Relaxed crystal structures

CdMoF6 (R-3), relaxed in r2SCAN+U:
{"group": "R-3", "cell": {"a": 5.217, "c": 15.037}, "sites": [["Cd", "3a", 0, 0, 0], ["Mo", "3b", 0, 0, 0.5], ["F", "18f", 0.027, 0.371, 0.2453]]}

AgMoF6 (P-1), relaxed in r2SCAN+U:
{"group": "P-1", "cell": {"a": 5.108, "b": 5.255, "c": 6.051, "alpha": 64.74, "beta": 65.11, "gamma": 61.31}, "sites": [["Ag", "1a", 0, 0, 0], ["Mo", "1h", 0.5, 0.5, 0.5], ["F", "2i", 0.1221, 0.4481, 0.7115], ["F", "2i", 0.287, 0.8676, 0.2822], ["F", "2i", 0.4366, 0.7164, 0.7091]]}

AgNbF6 (R-3), relaxed in r2SCAN+U:
{"group": "R-3", "cell": {"a": 5.276, "c": 16.011}, "sites": [["Ag", "3a", 0, 0, 0], ["Nb", "3b", 0, 0, 0.5], ["F", "18f", 0.0003, 0.2941, 0.4306]]}

BeMoF6 (R-3), relaxed in r2SCAN+U:
{"group": "R-3", "cell": {"a": 4.817, "c": 13.049}, "sites": [["Be", "3a", 0, 0, 0], ["Mo", "3b", 0, 0, 0.5], ["F", "18f", -0.02, 0.3708, 0.2562]]}

CuMoF6 (P-1), relaxed in r2SCAN+U:
{"group": "P-1", "cell": {"a": 4.939, "b": 5.079, "c": 5.445, "alpha": 62.38, "beta": 88.78, "gamma": 61.73}, "sites": [["Cu", "1a", 0, 0, 0], ["Mo", "1f", 0.5, 0, 0.5], ["F", "2i", 0.1237, 0.1225, 0.26], ["F", "2i", 0.2406, 0.1435, 0.7558], ["F", "2i", 0.4109, 0.4672, 0.2613]]}

NiMoF6 (R-3), relaxed in r2SCAN+U:
{"group": "R-3", "cell": {"a": 5.047, "c": 14.025}, "sites": [["Ni", "3a", 0, 0, 0], ["Mo", "3b", 0, 0, 0.5], ["F", "18f", 0.0055, 0.3711, 0.2503]]}

SnMoF6 (R-3), relaxed in r2SCAN+U:
{"group": "R-3", "cell": {"a": 5.341, "c": 15.906}, "sites": [["Sn", "3a", 0, 0, 0], ["Mo", "3b", 0, 0, 0.5], ["F", "18f", 0.0409, 0.3713, 0.2414]]}

PbMoF6 (R-3), relaxed in r2SCAN+U:
{"group": "R-3", "cell": {"a": 5.393, "c": 15.968}, "sites": [["Pb", "3a", 0, 0, 0], ["Mo", "3b", 0, 0, 0.5], ["F", "18f", 0.0505, 0.3689, 0.2411]]}

PdMoF6 (R-3), relaxed in r2SCAN+U:
{"group": "R-3", "cell": {"a": 5.128, "c": 14.568}, "sites": [["Pd", "3a", 0, 0, 0], ["Mo", "3b", 0, 0, 0.5], ["F", "18f", 0.0268, 0.3614, 0.2471]]}

HgMoF6 (R-3), relaxed in r2SCAN+U:
{"group": "R-3", "cell": {"a": 5.202, "c": 15.373}, "sites": [["Hg", "3a", 0, 0, 0], ["Mo", "3b", 0, 0, 0.5], ["F", "18f", 0.035, 0.3617, 0.2436]]}
